Relaxed structures from a DFT study of these cases:
- trimethylaluminium adsorbed on a full inhibitor layer of bis(dimethylamino)dimethylsilane (bound by SiMe2(NMe2)2 + H* → SiC4H12N* + C2H7N; 2.1 per nm²) on amorphous SiO2 with 4.1 OH per nm²
- the reaction O-H* + AlMe3 → O-AlMe2* + CH4 (AlMe3 = trimethylaluminium) at a full inhibitor layer of bis(dimethylamino)dimethylsilane (bound by SiMe2(NMe2)2 + H* → SiC4H12N* + C2H7N; 2.1 per nm²) on amorphous SiO2 with 4.1 OH per nm²
- the reaction O-[C4H12NSi]* + AlMe3 → O-AlMe2* + [C4H12NSi]Me (AlMe3 = trimethylaluminium) at a full inhibitor layer of bis(dimethylamino)dimethylsilane (bound by SiMe2(NMe2)2 + H* → SiC4H12N* + C2H7N; 2.1 per nm²) on amorphous SiO2 with 4.1 OH per nm²
- trimethylaluminium adsorbed on a full inhibitor layer of bis(dimethylamino)dimethylsilane (bound by SiMe2(NMe2)2 + H* → SiC4H12N* + C2H7N; 2.1 per nm²), less one molecule per cell, on amorphous SiO2 with 4.1 OH per nm²
- the reaction O-H* + AlMe3 → O-AlMe2* + CH4 (AlMe3 = trimethylaluminium) at a full inhibitor layer of bis(dimethylamino)dimethylsilane (bound by SiMe2(NMe2)2 + H* → SiC4H12N* + C2H7N; 2.1 per nm²), less one molecule per cell, on amorphous SiO2 with 4.1 OH per nm²
- the reaction O-[C4H12NSi]* + AlMe3 → O-AlMe2* + [C4H12NSi]Me (AlMe3 = trimethylaluminium) at a full inhibitor layer of bis(dimethylamino)dimethylsilane (bound by SiMe2(NMe2)2 + H* → SiC4H12N* + C2H7N; 2.1 per nm²), less one molecule per cell, on amorphous SiO2 with 4.1 OH per nm²

They can include metastable forms and reference structures, such as a clean host or a free molecule. Learned potentials proposed many of the starting structures, and made any amorphous part.

A slab (AlC15H54N3O60Si32), relaxed in r2SCAN+rVV10 with the first 34 atoms held:
165
Lattice="12.0481 0 0 -0.1842 12.0409 0 0 0 30" pbc="T T F"
H 6.495 8.504 6
H 1.397 2.37 6.221
H 5.891 4.253 6.189
H 11.44 11.547 6.236
O 0.269 11.591 6.618
O 0.771 2.226 6.933
O 8.161 3.645 7.092
H 10.633 4.226 7.212
Si 6.606 3.958 7.436
Si 6.571 8.685 7.449
Si 0.771 0.764 7.654
O 7.192 10.182 7.744
H 2.94 4.14 7.884
Si 9.444 3.98 8.027
O 5.941 2.668 8.148
O 7.549 7.546 8.092
O 5.076 8.57 8.086
O 2.237 0.405 8.21
O 6.488 5.182 8.481
O 9.145 0.083 8.704
O 11.695 0.874 8.784
O 9.067 5.368 8.81
O 3.884 10.753 8.875
O 9.703 2.679 8.951
Si 7.654 6.183 8.968
Si 7.948 10.878 9.001
Si 3.326 0.06 9.346
Si 10.2 1.178 9.301
Si 4.285 9.267 9.312
O 8.806 9.659 9.647
O 2.968 8.441 9.835
O 6.863 11.426 10.101
O 5.329 9.28 10.562
O 2.308 11.819 10.685
Si 3.007 4.295 9.335
O 3.01 5.892 9.468
O 4.473 1.163 9.661
Si 5.365 2.515 9.667
O 4.377 3.742 9.99
O 1.796 3.606 10.17
O 7.297 6.469 10.512
Si 2.854 7.023 10.578
O 6.536 2.632 10.797
O 10.352 1.099 10.903
Si 9.19 9.469 11.214
O 1.421 6.796 11.302
O 10.68 9.999 11.448
O 11.735 3.258 11.597
O 4.141 7.035 11.581
Si 1.301 3.314 11.689
O 9.005 7.96 11.738
Si 7.101 11.49 11.707
O 9.049 3.159 11.82
Si 4.98 8.4 11.916
O 7.973 0.856 12.011
Si 10.459 2.336 11.959
Si 7.606 2.425 12.003
Si 7.666 7.067 11.958
Si 2.005 0.296 12.132
O 8.158 10.343 12.108
O 1.986 1.929 12.227
O 0.308 11.844 12.316
O 6.409 7.952 12.526
O 1.695 4.577 12.665
Si 11.449 10.591 12.736
O 5.862 11.354 12.742
Si 1.162 6.119 12.758
O 3.997 9.257 12.866
O 7.97 5.901 13.01
O 0.35 9.37 13.206
O 11.683 6.152 13.314
O 2.732 11.61 13.261
O 10.753 1.761 13.434
O 7.052 2.714 13.501
H 4.769 5.961 13.719
O 1.919 7.156 13.773
O 10.374 11.164 13.822
Si 3.36 10.278 13.952
H 5.084 4.278 14.128
Si 1.141 8.503 14.32
H 7.881 10.195 14.339
Si 5.934 11.3 14.398
Si 10.28 0.614 14.466
C 4.719 5.23 14.526
Si 8.503 5.748 14.535
O 8.711 0.891 14.728
O 9.218 4.318 14.739
Si 7.385 1.82 14.848
H 3.663 5.11 14.778
Si 11.234 6.577 14.84
O 9.652 6.88 14.808
O 2.293 9.477 14.879
O 7.104 10.309 14.897
O 4.537 10.718 14.947
O 6.178 0.756 14.997
O -0.01 7.934 15.308
H 8.792 3.766 15.424
O 7.305 5.991 15.573
O 11.081 0.697 15.854
O 11.638 5.425 15.877
H 1.639 0.765 16.018
Si 5.726 5.783 15.974
H 5.291 8.185 15.984
O 7.54 2.768 16.135
H 10.206 9.551 16.192
H 4.172 3.315 16.325
H 1.616 3.257 16.41
H 6.81 3.432 16.462
H 2.648 11.583 16.489
H 2.407 6.142 16.579
C 5.212 7.39 16.733
C 1.924 0.063 16.803
H 8.904 10.588 16.791
H 0.018 2.709 16.877
C 9.923 10.243 16.987
N 0.675 11.141 17.031
N 5.774 4.434 17.118
H 4.194 7.39 17.121
Si 11.089 11.683 17.126
C 0.853 3.337 17.191
C 4.587 3.591 17.295
Si 0.357 5.104 17.29
C 1.785 6.26 17.472
H 9.776 6.565 17.479
H 1.478 7.305 17.52
H 5.89 7.658 17.548
H 9.758 4.107 17.623
H 1.969 9.58 17.561
H 2.179 0.64 17.706
H 4.867 2.67 17.815
H 3.808 4.087 17.885
H 9.893 9.686 17.927
C 1.091 10.102 17.959
H 1.274 2.947 18.116
H 0.295 9.369 18.099
H 11.153 7.469 18.151
H 7.264 5.387 18.26
C 10.45 6.658 18.337
C 6.401 4.737 18.41
H 2.389 6.041 18.352
C 10.199 4.275 18.612
N 11.184 5.388 18.579
C 10.896 0.576 18.691
H 9.906 1.039 18.651
H 11.634 1.354 18.893
H 10.684 3.361 18.948
H 6.746 3.812 18.883
H 1.362 10.494 18.951
H 5.703 5.233 19.095
H 9.862 6.909 19.222
H 9.408 4.52 19.32
H 10.721 11.933 19.543
H 2.2 4.219 19.907
H 1.418 7.696 19.888
H 0.938 3.102 20.428
Al -0.034 5.546 20.49
H 11.9 8.154 20.548
C 1.338 4.113 20.574
C 0.648 7.404 20.608
H 9.569 5.834 21.438
H 1.748 4.123 21.591
H 1.1 7.533 21.599
H 10.117 4.178 21.679
C 10.45 5.22 21.658
H 10.73 5.471 22.688

A slab (AlC15H54N3O60Si32), relaxed in r2SCAN+rVV10 with the first 34 atoms held:
165
Lattice="12.0481 0 0 -0.1842 12.0409 0 0 0 30" pbc="T T F"
H 6.495 8.504 6
H 1.397 2.37 6.221
H 5.891 4.253 6.189
H 11.44 11.547 6.236
O 0.269 11.591 6.618
O 0.771 2.226 6.933
O 8.161 3.645 7.092
H 10.633 4.226 7.212
Si 6.606 3.958 7.436
Si 6.571 8.685 7.449
Si 0.771 0.764 7.654
O 7.192 10.182 7.744
H 2.94 4.14 7.884
Si 9.444 3.98 8.027
O 5.941 2.668 8.148
O 7.549 7.546 8.092
O 5.076 8.57 8.086
O 2.237 0.405 8.21
O 6.488 5.182 8.481
O 9.145 0.083 8.704
O 11.695 0.874 8.784
O 9.067 5.368 8.81
O 3.884 10.753 8.875
O 9.703 2.679 8.951
Si 7.654 6.183 8.968
Si 7.948 10.878 9.001
Si 3.326 0.06 9.346
Si 10.2 1.178 9.301
Si 4.285 9.267 9.312
O 8.806 9.659 9.647
O 2.968 8.441 9.835
O 6.863 11.426 10.101
O 5.329 9.28 10.562
O 2.308 11.819 10.685
Si 3.019 4.299 9.336
O 3.017 5.894 9.476
O 4.476 1.163 9.663
Si 5.371 2.514 9.668
O 4.39 3.745 9.992
O 1.811 3.608 10.171
O 7.305 6.466 10.516
Si 2.85 7.026 10.586
O 6.562 2.633 10.785
O 10.34 1.069 10.901
Si 9.19 9.473 11.216
O 1.412 6.801 11.301
O 10.676 10.007 11.459
O 11.746 3.229 11.564
O 4.133 7.041 11.592
Si 1.313 3.316 11.688
O 9.004 7.963 11.743
Si 7.093 11.488 11.706
O 9.083 3.143 11.868
Si 4.967 8.41 11.921
O 7.973 0.853 12.02
Si 10.497 2.291 11.95
Si 7.609 2.416 12.006
Si 7.655 7.086 11.961
Si 2.005 0.297 12.134
O 8.154 10.345 12.105
O 1.995 1.932 12.227
O 0.3 11.859 12.309
O 6.405 7.976 12.52
O 1.663 4.585 12.665
Si 11.438 10.612 12.749
O 5.848 11.363 12.726
Si 1.136 6.133 12.76
O 3.988 9.271 12.865
O 7.925 5.937 13.041
O 0.34 9.398 13.231
O 11.652 6.174 13.308
O 2.719 11.609 13.268
O 10.783 1.768 13.441
O 7.081 2.762 13.494
H 9.344 3.882 13.605
H 4.986 5.587 13.633
O 1.893 7.168 13.774
O 10.354 11.195 13.821
Si 3.361 10.285 13.966
Si 1.126 8.515 14.338
H 7.918 10.279 14.318
H 4.984 4.02 14.43
Si 5.939 11.332 14.386
Si 10.286 0.639 14.496
O 9.314 4.252 14.498
Si 8.522 5.67 14.527
C 4.761 5.078 14.574
H 3.686 5.18 14.744
O 8.729 0.969 14.752
Si 7.386 1.882 14.866
Si 11.231 6.564 14.858
O 9.631 6.813 14.895
O 2.296 9.476 14.889
O 7.133 10.36 14.87
O 4.547 10.744 14.94
O 6.199 0.789 14.962
H 5.84 8.147 15.15
O -0.039 7.941 15.31
O 7.375 5.604 15.644
O 11.103 0.698 15.869
O 11.702 5.405 15.852
Si 5.728 5.834 15.967
H 1.663 0.758 16.063
H 7.499 3.731 16.132
C 5.502 7.667 16.071
O 7.332 2.78 16.189
H 4.45 7.923 16.221
H 10.184 9.568 16.199
H 1.693 3.263 16.443
H 2.662 11.562 16.525
H 4.301 3.436 16.589
H 2.493 6.149 16.667
C 1.937 0.041 16.838
H 8.901 10.627 16.802
H 0.083 2.703 16.875
H 6.074 8.123 16.881
C 9.913 10.261 16.997
N 0.68 11.119 17.042
Si 11.102 11.681 17.147
C 0.907 3.338 17.202
Si 0.399 5.101 17.291
H 9.807 4.125 17.447
N 5.345 5.056 17.431
H 9.817 6.609 17.432
C 1.817 6.263 17.52
C 4.651 3.789 17.559
H 1.51 7.307 17.569
H 1.97 9.562 17.595
H 2.186 0.601 17.753
H 9.867 9.698 17.933
H 5.304 3.014 17.976
C 1.081 10.078 17.975
H 1.311 2.959 18.139
H 0.286 9.34 18.093
H 3.781 3.892 18.221
H 11.194 7.465 18.167
C 10.471 6.663 18.306
H 2.383 6.032 18.423
C 10.165 4.277 18.471
N 11.172 5.372 18.532
H 6.371 6.488 18.584
C 10.925 0.577 18.711
H 9.931 1.029 18.689
C 5.847 5.539 18.705
H 10.603 3.352 18.838
H 11.658 1.362 18.899
H 1.329 10.467 18.974
H 9.322 4.534 19.111
H 6.545 4.822 19.157
H 9.861 6.898 19.182
H 5.028 5.694 19.417
H 10.772 11.935 19.565
H 2.129 4.164 19.999
H 1.337 7.618 19.966
H 0.839 3.028 20.398
Al 11.911 5.469 20.486
C 1.226 4.032 20.604
H 11.817 8.083 20.62
C 0.554 7.319 20.669
H 9.427 5.755 21.336
H 9.942 4.081 21.523
H 1.567 4.006 21.646
C 10.29 5.119 21.565
H 0.997 7.415 21.667
H 10.529 5.316 22.616

A slab (AlC15H54N3O60Si32), relaxed in r2SCAN+rVV10 with the first 34 atoms held:
165
Lattice="12.0481 0 0 -0.1842 12.0409 0 0 0 30" pbc="T T F"
H 6.495 8.504 6
H 1.397 2.37 6.221
H 5.891 4.253 6.189
H 11.44 11.547 6.236
O 0.269 11.591 6.618
O 0.771 2.226 6.933
O 8.161 3.645 7.092
H 10.633 4.226 7.212
Si 6.606 3.958 7.436
Si 6.571 8.685 7.449
Si 0.771 0.764 7.654
O 7.192 10.182 7.744
H 2.94 4.14 7.884
Si 9.444 3.98 8.027
O 5.941 2.668 8.148
O 7.549 7.546 8.092
O 5.076 8.57 8.086
O 2.237 0.405 8.21
O 6.488 5.182 8.481
O 9.145 0.083 8.704
O 11.695 0.874 8.784
O 9.067 5.368 8.81
O 3.884 10.753 8.875
O 9.703 2.679 8.951
Si 7.654 6.183 8.968
Si 7.948 10.878 9.001
Si 3.326 0.06 9.346
Si 10.2 1.178 9.301
Si 4.285 9.267 9.312
O 8.806 9.659 9.647
O 2.968 8.441 9.835
O 6.863 11.426 10.101
O 5.329 9.28 10.562
O 2.308 11.819 10.685
Si 3.005 4.292 9.335
O 3.002 5.889 9.47
O 4.473 1.163 9.662
Si 5.365 2.515 9.668
O 4.377 3.743 9.991
O 1.795 3.597 10.167
O 7.297 6.47 10.511
Si 2.852 7.023 10.578
O 6.537 2.631 10.798
O 10.351 1.097 10.904
Si 9.189 9.469 11.214
O 1.42 6.802 11.304
O 10.679 10.001 11.449
O 11.734 3.254 11.598
O 4.142 7.033 11.577
Si 1.3 3.311 11.688
O 9.006 7.959 11.739
Si 7.099 11.488 11.707
O 9.048 3.155 11.822
Si 4.98 8.398 11.915
O 7.97 0.854 12.014
Si 10.459 2.333 11.961
Si 7.605 2.423 12.005
Si 7.666 7.067 11.957
Si 2.006 0.294 12.134
O 8.157 10.342 12.108
O 1.985 1.928 12.232
O 0.309 11.842 12.32
O 6.409 7.951 12.526
O 1.696 4.577 12.659
Si 11.448 10.59 12.739
O 5.859 11.349 12.74
Si 1.161 6.119 12.756
O 3.994 9.252 12.863
O 7.968 5.897 13.007
O 0.348 9.367 13.207
O 11.683 6.151 13.31
O 2.734 11.606 13.262
O 10.755 1.757 13.436
O 7.048 2.714 13.502
H 4.785 5.953 13.698
O 1.917 7.151 13.777
O 10.373 11.162 13.826
Si 3.361 10.272 13.952
H 5.077 4.269 14.119
Si 1.139 8.499 14.321
H 7.89 10.208 14.341
Si 5.933 11.296 14.396
Si 10.28 0.613 14.47
C 4.72 5.226 14.509
Si 8.501 5.74 14.532
O 8.71 0.893 14.73
O 9.217 4.309 14.73
Si 7.381 1.819 14.849
H 3.66 5.121 14.753
Si 11.232 6.573 14.837
O 9.65 6.873 14.804
O 2.292 9.474 14.88
O 7.107 10.308 14.893
O 4.539 10.709 14.947
O 6.175 0.753 14.993
O -0.014 7.931 15.309
H 8.797 3.763 15.423
O 7.305 5.978 15.572
O 11.078 0.698 15.86
O 11.638 5.418 15.871
H 1.641 0.766 16.032
Si 5.721 5.779 15.962
H 5.366 8.19 15.958
O 7.532 2.763 16.138
H 10.199 9.547 16.199
H 4.14 3.334 16.331
H 1.623 3.263 16.403
H 6.803 3.427 16.456
H 2.649 11.577 16.487
H 2.397 6.159 16.576
C 5.21 7.399 16.699
C 1.926 0.055 16.808
H 8.903 10.597 16.785
H 0.033 2.702 16.887
H 4.169 7.437 17.018
C 9.918 10.243 16.99
N 0.675 11.131 17.028
N 5.762 4.434 17.109
Si 11.091 11.678 17.13
C 0.865 3.34 17.19
C 4.574 3.595 17.296
Si 0.356 5.104 17.287
C 1.778 6.268 17.473
H 9.765 6.547 17.459
H 1.467 7.311 17.532
H 9.756 4.091 17.615
H 5.838 7.647 17.559
H 1.973 9.574 17.559
H 2.183 0.622 17.719
H 4.86 2.664 17.797
H 3.808 4.086 17.909
H 9.873 9.689 17.932
C 1.088 10.088 17.952
H 1.298 2.959 18.114
H 11.133 7.461 18.134
H 0.294 9.349 18.076
H 7.27 5.378 18.236
H 2.388 6.042 18.348
C 10.433 6.647 18.32
C 6.404 4.733 18.396
C 10.197 4.262 18.604
N 11.174 5.383 18.571
C 10.91 0.57 18.7
H 9.924 1.041 18.665
H 11.655 1.34 18.903
H 10.69 3.353 18.94
H 6.749 3.807 18.865
H 1.345 10.472 18.952
H 5.717 5.234 19.088
H 9.839 6.899 19.201
H 9.404 4.503 19.312
H 10.731 11.922 19.55
H 2.192 4.221 19.931
H 1.435 7.681 19.91
H 0.916 3.103 20.416
Al -0.05 5.549 20.487
H 11.898 8.164 20.508
C 1.316 4.11 20.58
C 0.635 7.405 20.604
H 9.552 5.845 21.436
H 1.704 4.108 21.606
H 1.052 7.539 21.61
H 10.094 4.186 21.674
C 10.431 5.227 21.654
H 10.714 5.475 22.684

A slab (C12H45N3O60Si32), relaxed in r2SCAN+rVV10 with the first 34 atoms held:
152
Lattice="12.0481 0 0 -0.1842 12.0409 0 0 0 27.5" pbc="T T F"
H 6.495 8.504 6
H 1.397 2.37 6.221
H 5.891 4.253 6.189
H 11.44 11.547 6.235
O 0.269 11.591 6.618
O 0.771 2.226 6.933
O 8.161 3.645 7.092
H 10.633 4.226 7.212
Si 6.606 3.958 7.436
Si 6.571 8.685 7.449
Si 0.771 0.764 7.654
O 7.192 10.182 7.743
H 2.94 4.14 7.884
Si 9.444 3.98 8.027
O 5.941 2.668 8.148
O 7.549 7.546 8.092
O 5.076 8.57 8.086
O 2.237 0.405 8.21
O 6.488 5.182 8.481
O 9.145 0.083 8.704
O 11.695 0.874 8.784
O 9.067 5.368 8.81
O 3.884 10.753 8.875
O 9.703 2.679 8.951
Si 7.654 6.183 8.968
Si 7.948 10.878 9
Si 3.326 0.06 9.347
Si 10.2 1.178 9.301
Si 4.285 9.267 9.312
O 8.806 9.659 9.647
O 2.968 8.441 9.835
O 6.863 11.426 10.101
O 5.329 9.28 10.562
O 2.308 11.819 10.685
Si 3.014 4.301 9.333
O 2.99 5.895 9.484
O 4.473 1.167 9.663
Si 5.365 2.519 9.664
O 4.388 3.754 9.988
O 1.808 3.59 10.153
O 7.312 6.47 10.517
Si 2.836 7.029 10.595
O 6.562 2.643 10.772
O 10.349 1.082 10.901
Si 9.193 9.49 11.222
O 1.404 6.796 11.332
O 10.664 10.049 11.504
O 11.761 3.248 11.573
O 4.13 7.037 11.589
Si 1.332 3.31 11.679
O 9.011 7.976 11.739
Si 7.095 11.497 11.704
O 9.082 3.161 11.847
Si 10.5 2.315 11.937
Si 4.967 8.406 11.919
O 7.97 0.866 12.011
Si 7.61 2.431 11.989
Si 7.662 7.097 11.957
Si 2.024 0.296 12.143
O 8.157 10.36 12.11
O 2.014 1.93 12.215
O 0.321 11.861 12.343
O 6.408 7.98 12.514
O 1.734 4.571 12.648
O 5.853 11.359 12.725
Si 1.186 6.104 12.797
Si 11.439 10.636 12.797
O 3.988 9.26 12.867
O 7.94 5.954 13.04
O 0.317 9.392 13.259
O 2.769 11.615 13.253
O 10.769 1.796 13.427
O 11.742 6.05 13.447
O 7.072 2.785 13.472
H 9.344 3.91 13.586
H 4.875 5.476 13.812
O 1.945 7.182 13.766
O 10.4 11.242 13.911
Si 3.382 10.29 13.964
Si 1.153 8.508 14.33
H 7.984 10.366 14.369
Si 5.959 11.331 14.383
Si 10.282 0.709 14.527
O 9.318 4.267 14.484
Si 8.544 5.698 14.524
O 8.713 1.007 14.746
H 4.908 3.975 14.735
Si 7.359 1.905 14.844
H 2.356 2.752 14.809
C 4.712 5.047 14.805
O 6.183 0.8 14.934
O 9.664 6.832 14.88
O 2.296 9.503 14.888
O 7.169 10.39 14.88
O 4.579 10.717 14.94
Si 11.259 6.538 14.95
H 0.614 2.785 15.137
H 3.657 5.187 15.052
H 5.871 8.156 15.098
O 0.027 7.914 15.33
C 1.591 2.555 15.568
O 7.402 5.64 15.645
H 3.756 1.101 15.816
O 11.029 0.91 15.918
N 1.662 1.16 15.987
C 5.549 7.728 16.049
H 7.521 3.735 16.122
O 11.614 5.478 16.106
Si 5.786 5.894 16.058
H -0.123 10.217 16.145
O 7.245 2.809 16.159
H 4.495 7.979 16.194
H 1.763 3.256 16.402
C 2.975 0.858 16.542
Si 0.296 0.538 16.845
H 9.889 3.701 16.751
H 6.121 8.239 16.826
H 2.879 11.837 16.775
H 4.304 3.637 16.999
C 0.167 10.739 17.056
H 1.136 10.357 17.378
H 3.19 1.431 17.459
N 5.523 5.233 17.608
H 1.894 6.638 17.697
H 9.726 7.305 17.708
C 9.743 3.758 17.828
Si 11.656 5.736 17.75
H 11.243 8.198 17.826
H 11.482 10.471 17.822
C 4.823 3.996 17.887
H 8.811 4.309 18.033
H 1.912 4.923 18.119
H 9.604 2.736 18.195
H 5.511 3.204 18.212
C 10.722 7.3 18.161
C 1.383 5.865 18.28
H 0.024 2.417 18.432
C 0.101 1.329 18.508
N 10.902 4.364 18.462
H 6.763 6.665 18.523
H 4.078 4.148 18.679
C 6.181 5.778 18.779
H 11.265 0.956 19.032
H 0.972 1.087 19.126
H 6.868 5.046 19.227
H 10.589 7.373 19.244
H 1.483 6.136 19.334
H 5.452 6.063 19.55
C 10.817 4.332 19.911
H 10.761 3.296 20.263
H 9.932 4.864 20.294
H 11.703 4.785 20.361

A slab (AlC15H54N3O60Si32), relaxed in r2SCAN+rVV10 with the first 34 atoms held:
165
Lattice="12.0481 0 0 -0.1842 12.0409 0 0 0 30" pbc="T T F"
H 6.495 8.504 6
H 1.397 2.37 6.221
H 5.891 4.253 6.189
H 11.44 11.547 6.235
O 0.269 11.591 6.618
O 0.771 2.226 6.933
O 8.161 3.645 7.092
H 10.633 4.226 7.212
Si 6.606 3.958 7.436
Si 6.571 8.685 7.449
Si 0.771 0.764 7.654
O 7.192 10.182 7.744
H 2.94 4.14 7.884
Si 9.444 3.98 8.027
O 5.941 2.668 8.148
O 7.549 7.546 8.092
O 5.076 8.57 8.086
O 2.237 0.405 8.21
O 6.488 5.182 8.481
O 9.145 0.083 8.704
O 11.695 0.874 8.784
O 9.067 5.368 8.81
O 3.884 10.753 8.875
O 9.703 2.679 8.951
Si 7.654 6.183 8.968
Si 7.948 10.878 9.001
Si 3.326 0.06 9.346
Si 10.2 1.178 9.301
Si 4.285 9.267 9.312
O 8.806 9.659 9.647
O 2.968 8.441 9.835
O 6.863 11.426 10.101
O 5.329 9.28 10.562
O 2.308 11.819 10.685
Si 3.016 4.317 9.33
O 3.021 5.908 9.497
O 4.474 1.164 9.665
Si 5.361 2.518 9.663
O 4.376 3.745 9.99
O 1.788 3.637 10.137
O 7.304 6.472 10.516
Si 2.842 7.038 10.609
O 6.549 2.651 10.778
O 10.336 1.078 10.899
Si 9.212 9.482 11.212
O 1.406 6.8 11.335
O 11.74 3.268 11.538
O 10.69 10.032 11.471
O 4.119 7.064 11.624
Si 1.308 3.337 11.655
O 9.024 7.967 11.723
Si 7.119 11.472 11.722
O 9.074 3.168 11.818
Si 10.49 2.326 11.913
Si 4.966 8.432 11.935
O 7.945 0.867 12.02
Si 7.609 2.434 11.982
Si 7.666 7.109 11.95
Si 1.991 0.321 12.113
O 8.202 10.361 12.1
O 1.994 1.952 12.165
O 0.289 11.894 12.293
O 6.412 7.993 12.515
O 1.699 4.578 12.656
Si 1.164 6.117 12.8
Si 11.447 10.642 12.76
O 5.937 11.273 12.814
O 3.99 9.304 12.88
O 7.953 5.965 13.033
O 0.357 9.417 13.208
O 2.704 11.645 13.248
O 10.764 1.813 13.401
O 11.712 6.081 13.436
O 7.116 2.804 13.477
H 9.345 3.889 13.589
H 5.001 5.039 13.676
O 1.918 7.185 13.786
O 10.439 11.241 13.896
Si 3.339 10.332 13.959
Si 1.132 8.532 14.318
Si 10.325 0.703 14.499
O 9.326 4.26 14.481
Si 8.54 5.684 14.515
Si 5.944 11.343 14.467
H 2.775 1.962 14.658
C 4.763 4.723 14.696
O 8.761 1.005 14.772
Si 7.411 1.912 14.836
H 1.042 2.323 14.778
H 4.952 3.652 14.762
H 3.692 4.888 14.845
O 6.193 0.853 14.933
O 9.658 6.795 14.935
O 2.272 9.521 14.89
O 4.487 10.833 14.946
Si 11.262 6.557 14.954
H 5.902 8.056 14.996
O 7.054 10.496 15.245
H 4.231 7.601 15.34
O -0.032 7.976 15.297
C 1.956 2.173 15.354
O 7.365 5.626 15.607
C 5.258 7.541 15.712
O 11.182 0.935 15.823
H 2.196 3.121 15.854
Si 5.711 5.754 15.911
H 7.625 3.72 16.131
O 11.726 5.513 16.085
O 7.328 2.802 16.168
N 1.798 1.068 16.28
H 3.869 0.747 16.439
H 11.686 10.227 16.444
H 5.286 8.101 16.646
H 9.872 3.945 16.784
H 7.812 8.254 16.805
Si 0.29 0.563 16.939
H 4.696 3.326 17.027
Al 7.182 10.596 16.981
C 2.99 0.847 17.084
H 9.517 8.701 17.088
C 0.16 10.764 17.239
H 1.183 10.385 17.256
H 9.641 11.26 17.283
N 5.404 5.242 17.515
C 8.648 8.205 17.514
H 4.689 10.095 17.495
H 2.409 5.106 17.566
H 8.865 7.145 17.648
H 8.755 0.559 17.659
H 1.512 3.586 17.733
Si -0.015 5.568 17.717
H 2.718 11.966 17.663
H 3.179 1.67 17.788
C 9.627 4.107 17.832
H 1.162 7.735 17.825
C 8.696 11.516 17.759
C 5.045 3.887 17.891
H 8.637 4.584 17.895
C 1.553 4.627 18.052
H 11.491 7.971 18.122
C 5.597 10.274 18.072
H 11.733 10.494 18.184
H 9.538 3.122 18.309
H 5.898 3.341 18.317
C 0.284 7.306 18.314
H 11.734 2.493 18.401
H 6.112 7.033 18.364
C 11.894 1.422 18.531
N 10.635 4.921 18.475
H 8.391 8.642 18.478
H 4.242 3.904 18.636
C 5.845 6.017 18.657
H 5.428 11.165 18.687
H 5.723 9.443 18.773
H 8.786 11.293 18.826
H 10.988 0.991 18.962
H 1.748 4.63 19.13
H 6.725 5.566 19.141
H 0.655 1.294 19.257
H 5.051 6.081 19.412
H 0.48 7.313 19.389
C 10.45 5.013 19.907
H 9.488 5.484 20.154
H 10.462 4.02 20.377
H 11.237 5.61 20.37
